Relaxed structures from a DFT study of Ag on Mo's site at the 1/2⟨111⟩ edge dislocation in Mo (Im-3m)

They can include metastable forms and reference structures, such as a clean host or a free molecule. Learned potentials proposed many of the starting structures, and made any amorphous part.

The defect in the dipole's cell (AgMo608), relaxed in PBEsol with the first 427 atoms held:
609
Lattice="39.4671 0 0 0.48 30.9928 -2.5555 0 0 7.6665" pbc="T T T"
Mo 0.737 15.525 -1.279
Mo 3.352 15.666 -1.283
Mo 16.553 15.688 -1.271
Mo 5.978 15.79 -1.285
Mo 13.926 15.808 -1.269
Mo 8.623 15.868 -1.281
Mo 11.278 15.875 -1.274
Mo 29.684 19.533 -1.282
Mo 27.104 19.623 -1.289
Mo 32.266 19.604 -1.273
Mo 24.531 19.795 -1.278
Mo 34.839 19.768 -1.281
Mo 37.435 19.928 -1.289
Mo 21.933 19.953 -1.27
Mo 0.596 20.058 -1.292
Mo 19.305 20.083 -1.265
Mo 3.249 20.169 -1.292
Mo 16.651 20.191 -1.264
Mo 5.921 20.255 -1.288
Mo 8.605 20.305 -1.281
Mo 11.294 20.31 -1.274
Mo 13.979 20.27 -1.267
Mo 27.971 24.166 -1.327
Mo 25.057 24.304 -1.307
Mo 22.265 24.427 -1.293
Mo 37.087 24.398 -1.264
Mo 19.516 24.539 -1.283
Mo 39.84 24.508 -1.276
Mo 3.116 24.606 -1.279
Mo 16.776 24.633 -1.279
Mo 5.853 24.684 -1.278
Mo 8.585 24.732 -1.278
Mo 11.314 24.739 -1.277
Mo 14.043 24.704 -1.277
Mo 28.253 28.445 -1.284
Mo 31.094 28.434 -1.273
Mo 33.944 28.545 -1.273
Mo 25.401 28.574 -1.285
Mo 22.545 28.731 -1.287
Mo 36.798 28.696 -1.271
Mo 39.632 28.833 -1.274
Mo 19.711 28.874 -1.284
Mo 2.982 28.958 -1.275
Mo 16.897 29.002 -1.282
Mo 5.782 29.067 -1.276
Mo 8.563 29.141 -1.276
Mo 14.105 29.103 -1.283
Mo 11.332 29.156 -1.281
Mo 31.349 24.154 -1.236
Mo 34.287 24.279 -1.249
Mo 7.921 9.15 -0.061
Mo 0.536 0.027 -0.001
Mo 17.433 0.123 -0.001
Mo 3.369 0.162 -0.002
Mo 6.193 0.287 -0.003
Mo 14.602 0.259 -0.001
Mo 8.998 0.365 -0.001
Mo 11.792 0.355 -0.001
Mo 37.024 4.211 -0.005
Mo 0.342 4.321 -0.009
Mo 3.151 4.448 -0.015
Mo 6.005 4.602 -0.018
Mo 14.806 4.567 0.015
Mo 11.882 4.737 0
Mo 8.942 4.756 -0.001
Mo 36.887 8.604 0.007
Mo 39.581 8.703 0.005
Mo 2.783 8.817 0
Mo 5.402 8.957 -0.021
Mo 10.372 9.237 0.008
Mo 36.768 13.08 0.011
Mo 39.395 13.207 0.009
Mo 2.541 13.349 0.006
Mo 5.145 13.5 0.004
Mo 7.76 13.626 0.002
Mo 13.021 13.609 -0.001
Mo 10.391 13.67 0
Mo 34.056 17.456 -0.006
Mo 36.662 17.604 -0.008
Mo 39.271 17.75 -0.011
Mo 2.426 17.883 -0.013
Mo 18.353 17.864 0.012
Mo 5.066 17.995 -0.012
Mo 15.719 17.981 0.014
Mo 7.724 18.072 -0.007
Mo 10.396 18.096 0.002
Mo 13.065 18.064 0.01
Mo 28.889 21.777 -0.039
Mo 31.322 21.8 0.047
Mo 26.404 21.953 -0.046
Mo 33.816 21.99 0.031
Mo 23.836 22.123 -0.01
Mo 36.407 22.143 0.001
Mo 21.19 22.253 0.002
Mo 39.064 22.264 -0.007
Mo 2.286 22.367 -0.008
Mo 15.813 22.448 0.007
Mo 18.508 22.36 0.006
Mo 4.986 22.452 -0.007
Mo 7.693 22.509 -0.004
Mo 10.401 22.529 0.001
Mo 13.109 22.507 0.004
Mo 30.154 26.221 -0.002
Mo 27.205 26.314 -0.014
Mo 33.105 26.345 0.016
Mo 24.314 26.489 -0.017
Mo 35.979 26.508 0.014
Mo 21.483 26.634 -0.013
Mo 38.8 26.642 0.008
Mo 2.124 26.756 0.004
Mo 18.688 26.756 -0.007
Mo 4.898 26.854 0.002
Mo 7.657 26.924 0.001
Mo 10.407 26.95 0
Mo 13.156 26.926 -0.003
Mo 15.914 26.857 -0.004
Mo 32.944 30.681 0
Mo 35.763 30.797 -0.001
Mo 38.594 30.931 -0.001
Mo 12.836 9.119 0.058
Mo 4.847 6.682 1.25
Mo 7.726 6.818 1.226
Mo 26.007 24.257 1.242
Mo 36.157 2.006 1.274
Mo 38.969 2.127 1.272
Mo 2.33 2.26 1.269
Mo 5.179 2.408 1.269
Mo 8.033 2.543 1.271
Mo 13.721 2.477 1.281
Mo 10.875 2.571 1.279
Mo 36.044 6.367 1.277
Mo 38.785 6.46 1.275
Mo 2.066 6.567 1.267
Mo 14.068 6.742 1.31
Mo 11.056 6.852 1.3
Mo 35.934 10.801 1.29
Mo 38.594 10.906 1.29
Mo 1.764 11.03 1.288
Mo 4.369 11.178 1.281
Mo 6.945 11.353 1.271
Mo 12.107 11.42 1.286
Mo 9.524 11.462 1.274
Mo 35.846 15.293 1.283
Mo 38.463 15.43 1.279
Mo 1.608 15.573 1.275
Mo 4.225 15.71 1.271
Mo 6.857 15.822 1.271
Mo 14.804 15.772 1.287
Mo 9.509 15.879 1.276
Mo 12.163 15.86 1.284
Mo 30.546 19.54 1.279
Mo 27.963 19.579 1.267
Mo 25.39 19.734 1.272
Mo 33.125 19.651 1.282
Mo 35.701 19.825 1.271
Mo 22.803 19.905 1.283
Mo 20.184 20.042 1.288
Mo 38.308 19.973 1.265
Mo 1.477 20.097 1.264
Mo 4.138 20.201 1.263
Mo 14.872 20.248 1.29
Mo 17.538 20.157 1.291
Mo 6.814 20.276 1.27
Mo 9.502 20.311 1.276
Mo 12.19 20.302 1.284
Mo 29.027 24.149 1.255
Mo 32.351 24.185 1.327
Mo 35.228 24.321 1.302
Mo 23.188 24.387 1.257
Mo 38.007 24.436 1.286
Mo 1.288 24.542 1.279
Mo 20.43 24.503 1.27
Mo 4.029 24.635 1.277
Mo 17.689 24.604 1.276
Mo 6.765 24.704 1.276
Mo 9.495 24.739 1.278
Mo 12.223 24.732 1.278
Mo 14.953 24.684 1.278
Mo 29.2 28.429 1.274
Mo 26.354 28.522 1.272
Mo 32.042 28.46 1.282
Mo 34.896 28.595 1.284
Mo 23.495 28.68 1.269
Mo 37.745 28.743 1.284
Mo 20.653 28.828 1.27
Mo 1.106 28.876 1.282
Mo 3.917 28.997 1.28
Mo 17.833 28.961 1.272
Mo 6.712 29.097 1.28
Mo 12.255 29.145 1.275
Mo 15.033 29.074 1.272
Mo 9.486 29.154 1.278
Mo 37.95 4.246 2.55
Mo 1.275 4.361 2.545
Mo 4.096 4.495 2.539
Mo 6.971 4.659 2.537
Mo 6.254 9.014 2.521
Mo 8.748 9.203 2.507
Mo 34.926 17.504 2.549
Mo 37.531 17.654 2.547
Mo 0.676 17.796 2.544
Mo 3.303 17.923 2.542
Mo 5.95 18.025 2.544
Mo 29.695 21.763 2.547
Mo 27.233 21.879 2.495
Mo 24.703 22.072 2.538
Mo 0.491 22.3 2.548
Mo 3.185 22.398 2.547
Mo 5.887 22.475 2.549
Mo 25.269 26.432 2.539
Mo 22.421 26.589 2.541
Mo 19.617 26.718 2.547
Mo 1.48 0.072 2.554
Mo 4.312 0.206 2.554
Mo 15.544 0.216 2.554
Mo 7.13 0.321 2.553
Mo 12.727 0.331 2.556
Mo 9.93 0.373 2.554
Mo 35.176 4.148 2.552
Mo 12.871 4.684 2.567
Mo 9.923 4.78 2.555
Mo 37.787 8.635 2.562
Mo 1.008 8.739 2.56
Mo 3.665 8.86 2.552
Mo 13.665 9.045 2.599
Mo 11.18 9.222 2.593
Mo 37.646 13.12 2.566
Mo 0.801 13.253 2.564
Mo 3.409 13.399 2.561
Mo 6.015 13.547 2.559
Mo 13.892 13.569 2.553
Mo 8.635 13.652 2.557
Mo 11.269 13.661 2.556
Mo 32.312 17.377 2.552
Mo 19.227 17.82 2.566
Mo 16.6 17.945 2.569
Mo 13.952 18.041 2.567
Mo 8.614 18.086 2.55
Mo 11.287 18.092 2.56
Mo 32.148 21.854 2.614
Mo 34.668 22.046 2.574
Mo 22.076 22.214 2.556
Mo 37.289 22.186 2.553
Mo 19.405 22.326 2.561
Mo 16.712 22.421 2.562
Mo 8.596 22.52 2.553
Mo 11.304 22.526 2.557
Mo 14.012 22.491 2.56
Mo 31.135 26.246 2.554
Mo 28.195 26.261 2.554
Mo 34.071 26.401 2.572
Mo 36.924 26.555 2.568
Mo 39.732 26.682 2.562
Mo 3.05 26.791 2.558
Mo 16.837 26.826 2.55
Mo 5.819 26.882 2.557
Mo 8.574 26.938 2.556
Mo 11.323 26.948 2.554
Mo 14.074 26.907 2.552
Mo 33.881 30.716 2.556
Mo 36.706 30.841 2.555
Mo 39.539 30.976 2.555
Mo 34.292 1.935 3.829
Mo 37.092 2.045 3.829
Mo 0.443 2.17 3.827
Mo 3.277 2.308 3.824
Mo 14.674 2.425 3.839
Mo 6.132 2.458 3.825
Mo 8.98 2.568 3.826
Mo 11.822 2.555 3.837
Mo 36.957 6.397 3.832
Mo 0.233 6.494 3.828
Mo 2.987 6.605 3.816
Mo 5.788 6.724 3.801
Mo 8.73 6.847 3.791
Mo 36.823 10.834 3.845
Mo 39.476 10.945 3.845
Mo 2.636 11.076 3.842
Mo 5.231 11.236 3.833
Mo 7.805 11.399 3.826
Mo 12.967 11.376 3.841
Mo 10.387 11.468 3.835
Mo 34.094 15.213 3.839
Mo 36.719 15.337 3.837
Mo 39.334 15.478 3.833
Mo 2.48 15.62 3.828
Mo 15.679 15.732 3.841
Mo 5.101 15.752 3.825
Mo 7.739 15.848 3.828
Mo 13.045 15.837 3.841
Mo 10.394 15.881 3.835
Mo 28.822 19.548 3.825
Mo 31.406 19.565 3.838
Mo 26.245 19.673 3.825
Mo 33.982 19.707 3.835
Mo 23.668 19.852 3.836
Mo 36.566 19.879 3.825
Mo 21.06 19.999 3.843
Mo 39.184 20.016 3.82
Mo 2.362 20.134 3.819
Mo 18.423 20.121 3.846
Mo 5.028 20.23 3.821
Mo 15.762 20.221 3.846
Mo 7.709 20.293 3.827
Mo 10.398 20.313 3.834
Mo 13.085 20.288 3.841
Mo 30.25 24.149 3.846
Mo 26.979 24.205 3.786
Mo 24.119 24.346 3.808
Mo 21.346 24.466 3.824
Mo 38.925 24.473 3.838
Mo 2.202 24.575 3.833
Mo 18.602 24.572 3.83
Mo 4.942 24.661 3.832
Mo 7.675 24.72 3.832
Mo 10.405 24.741 3.833
Mo 13.133 24.72 3.833
Mo 15.864 24.66 3.832
Mo 30.148 28.426 3.835
Mo 27.305 28.478 3.828
Mo 32.991 28.498 3.837
Mo 24.448 28.627 3.825
Mo 35.848 28.646 3.84
Mo 21.598 28.781 3.825
Mo 38.689 28.789 3.839
Mo 2.045 28.918 3.836
Mo 18.771 28.919 3.827
Mo 4.851 29.034 3.835
Mo 15.964 29.04 3.828
Mo 7.638 29.122 3.835
Mo 13.179 29.128 3.829
Mo 10.409 29.159 3.832
Mo 12.106 6.833 3.881
Mo 33.33 24.232 3.87
Mo 36.161 24.359 3.853
Mo 2.425 0.117 5.11
Mo 5.254 0.248 5.109
Mo 16.488 0.17 5.109
Mo 8.065 0.348 5.109
Mo 13.663 0.298 5.111
Mo 10.86 0.369 5.109
Mo 36.099 4.179 5.106
Mo 38.878 4.283 5.103
Mo 2.211 4.403 5.099
Mo 5.047 4.546 5.093
Mo 13.843 4.626 5.127
Mo 7.948 4.712 5.099
Mo 10.895 4.772 5.108
Mo 38.685 8.668 5.117
Mo 1.898 8.776 5.114
Mo 4.54 8.907 5.101
Mo 7.095 9.082 5.061
Mo 9.574 9.234 5.087
Mo 35.888 13.042 5.121
Mo 38.521 13.163 5.121
Mo 1.672 13.3 5.119
Mo 4.277 13.45 5.115
Mo 14.762 13.523 5.107
Mo 6.886 13.59 5.114
Mo 12.146 13.64 5.111
Mo 9.513 13.667 5.112
Mo 33.185 17.413 5.106
Mo 35.794 17.554 5.105
Mo 38.4 17.703 5.101
Mo 1.55 17.84 5.099
Mo 17.478 17.906 5.124
Mo 4.184 17.96 5.098
Mo 14.837 18.013 5.123
Mo 6.836 18.051 5.101
Mo 9.504 18.094 5.109
Mo 12.177 18.081 5.118
Mo 28.059 21.819 5.053
Mo 30.495 21.768 5.135
Mo 25.558 22.018 5.081
Mo 35.532 22.096 5.119
Mo 22.958 22.17 5.108
Mo 38.174 22.226 5.106
Mo 1.388 22.334 5.103
Mo 20.299 22.291 5.116
Mo 4.085 22.426 5.103
Mo 17.611 22.392 5.118
Mo 6.79 22.494 5.105
Mo 9.499 22.527 5.11
Mo 12.207 22.519 5.113
Mo 14.913 22.471 5.117
Mo 29.181 26.228 5.112
Mo 32.129 26.291 5.121
Mo 26.233 26.372 5.093
Mo 23.365 26.541 5.095
Mo 35.029 26.457 5.126
Mo 37.864 26.6 5.121
Mo 1.196 26.72 5.116
Mo 20.548 26.677 5.101
Mo 3.974 26.824 5.113
Mo 17.761 26.792 5.105
Mo 6.739 26.905 5.112
Mo 9.491 26.947 5.111
Mo 12.239 26.94 5.108
Mo 14.993 26.884 5.107
Mo 32.009 30.654 5.112
Mo 34.821 30.755 5.111
Mo 37.65 30.886 5.111
Mo 12.011 9.179 5.168
Mo 32.975 21.922 5.159
Mo 6.746 6.771 6.35
Mo 35.223 1.969 6.385
Mo 38.03 2.085 6.383
Mo 1.385 2.214 6.382
Mo 4.227 2.357 6.38
Mo 15.628 2.372 6.396
Mo 7.084 2.505 6.384
Mo 12.77 2.521 6.391
Mo 9.927 2.575 6.386
Mo 37.871 6.428 6.387
Mo 1.149 6.53 6.381
Mo 3.913 6.644 6.367
Mo 13.098 6.794 6.433
Mo 9.837 6.851 6.375
Mo 37.71 10.868 6.401
Mo 0.888 10.987 6.401
Mo 3.505 11.125 6.396
Mo 6.089 11.297 6.385
Mo 13.826 11.325 6.396
Mo 8.665 11.438 6.381
Mo 11.248 11.452 6.396
Mo 34.971 15.251 6.394
Mo 37.592 15.383 6.391
Mo 19.165 15.548 -1.275
Mo 23.381 8.578 -0.054
Mo 26.006 4.089 0.008
Mo 28.745 4.059 -0.003
Mo 31.502 4.061 0
Mo 34.255 4.12 -0.003
Mo 23.233 4.164 0.011
Mo 20.459 4.282 0.006
Mo 17.654 4.41 0.012
Mo 28.768 8.474 0.015
Mo 31.476 8.481 0.001
Mo 34.186 8.527 0.007
Mo 20.668 8.673 -0.004
Mo 17.996 8.785 -0.006
Mo 15.366 8.926 0.017
Mo 28.778 12.901 -0.01
Mo 31.459 12.917 0.005
Mo 26.123 12.96 -0.011
Mo 34.121 12.977 0.009
Mo 23.468 13.066 -0.012
Mo 20.844 13.178 -0.013
Mo 18.232 13.32 -0.009
Mo 15.63 13.474 -0.004
Mo 28.803 17.339 -0.002
Mo 31.437 17.35 -0.003
Mo 26.178 17.433 -0.001
Mo 23.573 17.577 0.003
Mo 20.968 17.729 0.007
Mo 30.147 30.626 0
Mo 27.349 30.667 -0.002
Mo 24.532 30.781 0.001
Mo 21.697 30.924 -0.001
Mo 26.087 8.505 0.05
Mo 27.823 1.849 1.279
Mo 30.589 1.847 1.275
Mo 25.041 1.925 1.282
Mo 33.364 1.904 1.274
Mo 22.238 2.033 1.284
Mo 19.421 2.171 1.285
Mo 16.579 2.318 1.284
Mo 25.122 6.308 1.28
Mo 27.857 6.266 1.276
Mo 30.58 6.262 1.278
Mo 33.31 6.298 1.278
Mo 22.381 6.395 1.282
Mo 19.644 6.495 1.283
Mo 16.886 6.612 1.295
Mo 27.886 10.701 1.268
Mo 30.571 10.69 1.277
Mo 33.258 10.726 1.286
Mo 22.529 10.846 1.263
Mo 25.199 10.761 1.262
Mo 19.887 10.957 1.264
Mo 17.268 11.093 1.269
Mo 14.681 11.265 1.281
Mo 27.912 15.145 1.268
Mo 30.564 15.122 1.276
Mo 25.268 15.228 1.267
Mo 33.215 15.181 1.283
Mo 22.644 15.362 1.271
Mo 20.034 15.5 1.277
Mo 17.424 15.643 1.284
Mo 21.566 8.639 2.531
Mo 24.236 8.555 2.496
Mo 27.01 12.947 2.539
Mo 24.348 13.023 2.536
Mo 21.723 13.129 2.545
Mo 19.1 13.273 2.544
Mo 18.378 0.075 2.554
Mo 24.156 4.141 2.557
Mo 26.924 4.063 2.553
Mo 29.667 4.051 2.556
Mo 32.418 4.077 2.553
Mo 21.396 4.25 2.566
Mo 18.59 4.363 2.564
Mo 15.763 4.511 2.571
Mo 26.944 8.494 2.597
Mo 29.673 8.472 2.55
Mo 32.381 8.493 2.561
Mo 35.09 8.55 2.56
Mo 18.884 8.746 2.551
Mo 16.235 8.875 2.561
Mo 29.675 12.904 2.554
Mo 32.348 12.931 2.562
Mo 35.006 13.008 2.566
Mo 16.498 13.422 2.551
Mo 29.683 17.333 2.554
Mo 27.052 17.391 2.554
Mo 24.442 17.527 2.558
Mo 21.839 17.678 2.561
Mo 28.283 30.644 2.554
Mo 31.075 30.637 2.556
Mo 25.473 30.739 2.555
Mo 22.642 30.875 2.556
Mo 28.743 1.843 3.833
Mo 25.969 1.897 3.838
Mo 31.512 1.859 3.829
Mo 23.176 1.995 3.838
Mo 20.361 2.124 3.84
Mo 17.53 2.268 3.84
Mo 26.053 6.243 3.805
Mo 28.766 6.258 3.832
Mo 31.488 6.27 3.835
Mo 34.222 6.317 3.833
Mo 23.321 6.391 3.85
Mo 20.554 6.456 3.832
Mo 17.809 6.573 3.846
Mo 28.781 10.693 3.828
Mo 31.465 10.696 3.838
Mo 34.153 10.748 3.842
Mo 23.435 10.788 3.828
Mo 26.108 10.779 3.79
Mo 20.764 10.924 3.815
Mo 18.137 11.044 3.823
Mo 15.539 11.204 3.83
Mo 28.794 15.126 3.827
Mo 31.449 15.135 3.834
Mo 26.145 15.191 3.823
Mo 23.517 15.313 3.824
Mo 20.903 15.454 3.83
Mo 18.295 15.595 3.837
Mo 15.015 6.694 3.859
Mo 19.325 0.028 5.109
Mo 25.082 4.107 5.115
Mo 27.841 4.055 5.118
Mo 30.583 4.053 5.111
Mo 33.336 4.097 5.108
Mo 22.31 4.205 5.112
Mo 19.527 4.322 5.119
Mo 16.71 4.458 5.125
Ag 25.165 8.525 5.108
Mo 27.934 8.478 5.119
Mo 30.586 8.474 5.115
Mo 33.288 8.508 5.115
Mo 22.398 8.611 5.091
Mo 35.986 8.576 5.118
Mo 19.764 8.708 5.101
Mo 17.108 8.829 5.112
Mo 14.514 8.981 5.137
Mo 27.897 12.923 5.106
Mo 30.567 12.907 5.112
Mo 25.233 12.996 5.096
Mo 33.236 12.951 5.119
Mo 22.59 13.101 5.092
Mo 19.971 13.225 5.099
Mo 17.364 13.371 5.104
Mo 30.558 17.334 5.109
Mo 27.926 17.36 5.109
Mo 25.309 17.476 5.112
Mo 22.706 17.628 5.116
Mo 20.099 17.773 5.119
Mo 29.214 30.631 5.112
Mo 26.41 30.699 5.109
Mo 23.586 30.827 5.112
Mo 20.748 30.97 5.11
Mo 29.668 1.84 6.388
Mo 26.897 1.87 6.392
Mo 32.436 1.88 6.385
Mo 24.112 1.961 6.393
Mo 21.304 2.08 6.394
Mo 18.476 2.218 6.396
Mo 24.191 6.288 6.423
Mo 26.925 6.3 6.376
Mo 29.675 6.253 6.393
Mo 32.4 6.282 6.388
Mo 35.134 6.34 6.389
Mo 21.468 6.426 6.391
Mo 18.73 6.534 6.395
Mo 15.954 6.652 6.412
Mo 26.965 10.686 6.364
Mo 29.676 10.694 6.391
Mo 32.364 10.708 6.393
Mo 24.29 10.829 6.398
Mo 35.045 10.774 6.401
Mo 21.645 10.882 6.374
Mo 19.012 10.999 6.375
Mo 16.401 11.147 6.384
Mo 29.68 15.12 6.384
Mo 27.028 15.164 6.379
Mo 32.333 15.154 6.392
Mo 24.393 15.267 6.378
Mo 21.775 15.404 6.384

The host alone in the perfect supercell (Mo216), relaxed in PBEsol:
216
Lattice="21.6841 0 0 10.8421 19.9182 3.8332 0 0 7.6665" pbc="T T T"
Mo 0 0 0
Mo 2.711 0 0
Mo 5.421 0 0
Mo 8.132 0 0
Mo 10.842 0 0
Mo 13.553 0 0
Mo 16.263 0 0
Mo 18.974 0 0
Mo 1.807 2.213 1.278
Mo 4.518 2.213 1.278
Mo 7.228 2.213 1.278
Mo 9.939 2.213 1.278
Mo 12.649 2.213 1.278
Mo 15.36 2.213 1.278
Mo 18.07 2.213 1.278
Mo 20.781 2.213 1.278
Mo 4.518 6.639 1.278
Mo 7.228 6.639 1.278
Mo 9.939 6.639 1.278
Mo 12.649 6.639 1.278
Mo 15.36 6.639 1.278
Mo 18.07 6.639 1.278
Mo 20.781 6.639 1.278
Mo 23.491 6.639 1.278
Mo 0.904 0 2.555
Mo 3.614 0 2.555
Mo 6.325 0 2.555
Mo 9.035 0 2.555
Mo 11.746 0 2.555
Mo 14.456 0 2.555
Mo 17.167 0 2.555
Mo 19.877 0 2.555
Mo 3.614 4.426 2.555
Mo 6.325 4.426 2.555
Mo 9.035 4.426 2.555
Mo 11.746 4.426 2.555
Mo 14.456 4.426 2.555
Mo 17.167 4.426 2.555
Mo 19.877 4.426 2.555
Mo 22.588 4.426 2.555
Mo 6.325 8.852 2.555
Mo 9.035 8.852 2.555
Mo 11.746 8.852 2.555
Mo 14.456 8.852 2.555
Mo 17.167 8.852 2.555
Mo 19.877 8.852 2.555
Mo 22.588 8.852 2.555
Mo 25.298 8.852 2.555
Mo 9.035 13.279 2.555
Mo 11.746 13.279 2.555
Mo 14.456 13.279 2.555
Mo 17.167 13.279 2.555
Mo 19.877 13.279 2.555
Mo 22.588 13.279 2.555
Mo 25.298 13.279 2.555
Mo 28.009 13.279 2.555
Mo 2.711 2.213 3.833
Mo 5.421 2.213 3.833
Mo 8.132 2.213 3.833
Mo 10.842 2.213 3.833
Mo 13.553 2.213 3.833
Mo 16.263 2.213 3.833
Mo 18.974 2.213 3.833
Mo 21.684 2.213 3.833
Mo 5.421 6.639 3.833
Mo 8.132 6.639 3.833
Mo 10.842 6.639 3.833
Mo 13.553 6.639 3.833
Mo 16.263 6.639 3.833
Mo 18.974 6.639 3.833
Mo 21.684 6.639 3.833
Mo 24.395 6.639 3.833
Mo 8.132 11.066 3.833
Mo 10.842 11.066 3.833
Mo 13.553 11.066 3.833
Mo 16.263 11.066 3.833
Mo 18.974 11.066 3.833
Mo 21.684 11.066 3.833
Mo 24.395 11.066 3.833
Mo 27.105 11.066 3.833
Mo 10.842 15.492 3.833
Mo 13.553 15.492 3.833
Mo 16.263 15.492 3.833
Mo 18.974 15.492 3.833
Mo 21.684 15.492 3.833
Mo 24.395 15.492 3.833
Mo 27.105 15.492 3.833
Mo 29.816 15.492 3.833
Mo 1.807 0 5.111
Mo 4.518 0 5.111
Mo 7.228 0 5.111
Mo 9.939 0 5.111
Mo 12.649 0 5.111
Mo 15.36 0 5.111
Mo 18.07 0 5.111
Mo 20.781 0 5.111
Mo 4.518 4.426 5.111
Mo 7.228 4.426 5.111
Mo 9.939 4.426 5.111
Mo 12.649 4.426 5.111
Mo 15.36 4.426 5.111
Mo 18.07 4.426 5.111
Mo 20.781 4.426 5.111
Mo 23.491 4.426 5.111
Mo 7.228 8.852 5.111
Mo 9.939 8.852 5.111
Mo 12.649 8.852 5.111
Mo 15.36 8.852 5.111
Mo 18.07 8.852 5.111
Mo 20.781 8.852 5.111
Mo 23.491 8.852 5.111
Mo 26.202 8.852 5.111
Mo 7.228 13.279 5.111
Mo 9.939 13.279 5.111
Mo 12.649 13.279 5.111
Mo 15.36 13.279 5.111
Mo 18.07 13.279 5.111
Mo 20.781 13.279 5.111
Mo 23.491 13.279 5.111
Mo 26.202 13.279 5.111
Mo 9.939 17.705 5.111
Mo 12.649 17.705 5.111
Mo 15.36 17.705 5.111
Mo 18.07 17.705 5.111
Mo 20.781 17.705 5.111
Mo 23.491 17.705 5.111
Mo 26.202 17.705 5.111
Mo 28.912 17.705 5.111
Mo 3.614 2.213 6.389
Mo 6.325 2.213 6.389
Mo 9.035 2.213 6.389
Mo 11.746 2.213 6.389
Mo 14.456 2.213 6.389
Mo 17.167 2.213 6.389
Mo 19.877 2.213 6.389
Mo 22.588 2.213 6.389
Mo 3.614 6.639 6.389
Mo 6.325 6.639 6.389
Mo 9.035 6.639 6.389
Mo 11.746 6.639 6.389
Mo 14.456 6.639 6.389
Mo 17.167 6.639 6.389
Mo 19.877 6.639 6.389
Mo 22.588 6.639 6.389
Mo 6.325 11.066 6.389
Mo 9.035 11.066 6.389
Mo 11.746 11.066 6.389
Mo 14.456 11.066 6.389
Mo 17.167 11.066 6.389
Mo 19.877 11.066 6.389
Mo 22.588 11.066 6.389
Mo 25.298 11.066 6.389
Mo 9.035 15.492 6.389
Mo 11.746 15.492 6.389
Mo 14.456 15.492 6.389
Mo 17.167 15.492 6.389
Mo 19.877 15.492 6.389
Mo 22.588 15.492 6.389
Mo 25.298 15.492 6.389
Mo 28.009 15.492 6.389
Mo 2.711 4.426 7.667
Mo 5.421 4.426 7.667
Mo 8.132 4.426 7.667
Mo 10.842 4.426 7.667
Mo 13.553 4.426 7.667
Mo 16.263 4.426 7.667
Mo 18.974 4.426 7.667
Mo 21.684 4.426 7.667
Mo 5.421 8.852 7.667
Mo 8.132 8.852 7.667
Mo 10.842 8.852 7.667
Mo 13.553 8.852 7.667
Mo 16.263 8.852 7.667
Mo 18.974 8.852 7.667
Mo 21.684 8.852 7.666
Mo 24.395 8.852 7.666
Mo 8.132 13.279 7.666
Mo 10.842 13.279 7.667
Mo 13.553 13.279 7.667
Mo 16.263 13.279 7.667
Mo 18.974 13.279 7.667
Mo 21.684 13.279 7.667
Mo 24.395 13.279 7.667
Mo 27.105 13.279 7.666
Mo 10.842 17.705 7.667
Mo 13.553 17.705 7.667
Mo 16.263 17.705 7.666
Mo 18.974 17.705 7.667
Mo 21.684 17.705 7.667
Mo 24.395 17.705 7.667
Mo 27.105 17.705 7.667
Mo 29.816 17.705 7.666
Mo 7.228 11.066 8.944
Mo 9.939 11.066 8.944
Mo 12.649 11.066 8.944
Mo 15.36 11.066 8.944
Mo 18.07 11.066 8.944
Mo 20.781 11.066 8.944
Mo 23.491 11.066 8.944
Mo 26.202 11.066 8.944
Mo 9.939 15.492 8.944
Mo 12.649 15.492 8.944
Mo 15.36 15.492 8.944
Mo 18.07 15.492 8.944
Mo 20.781 15.492 8.944
Mo 23.491 15.492 8.944
Mo 26.202 15.492 8.944
Mo 28.912 15.492 8.944
Mo 11.746 17.705 10.222
Mo 14.456 17.705 10.222
Mo 17.167 17.705 10.222
Mo 19.877 17.705 10.222
Mo 22.588 17.705 10.222
Mo 25.298 17.705 10.222
Mo 28.009 17.705 10.222
Mo 30.719 17.705 10.222
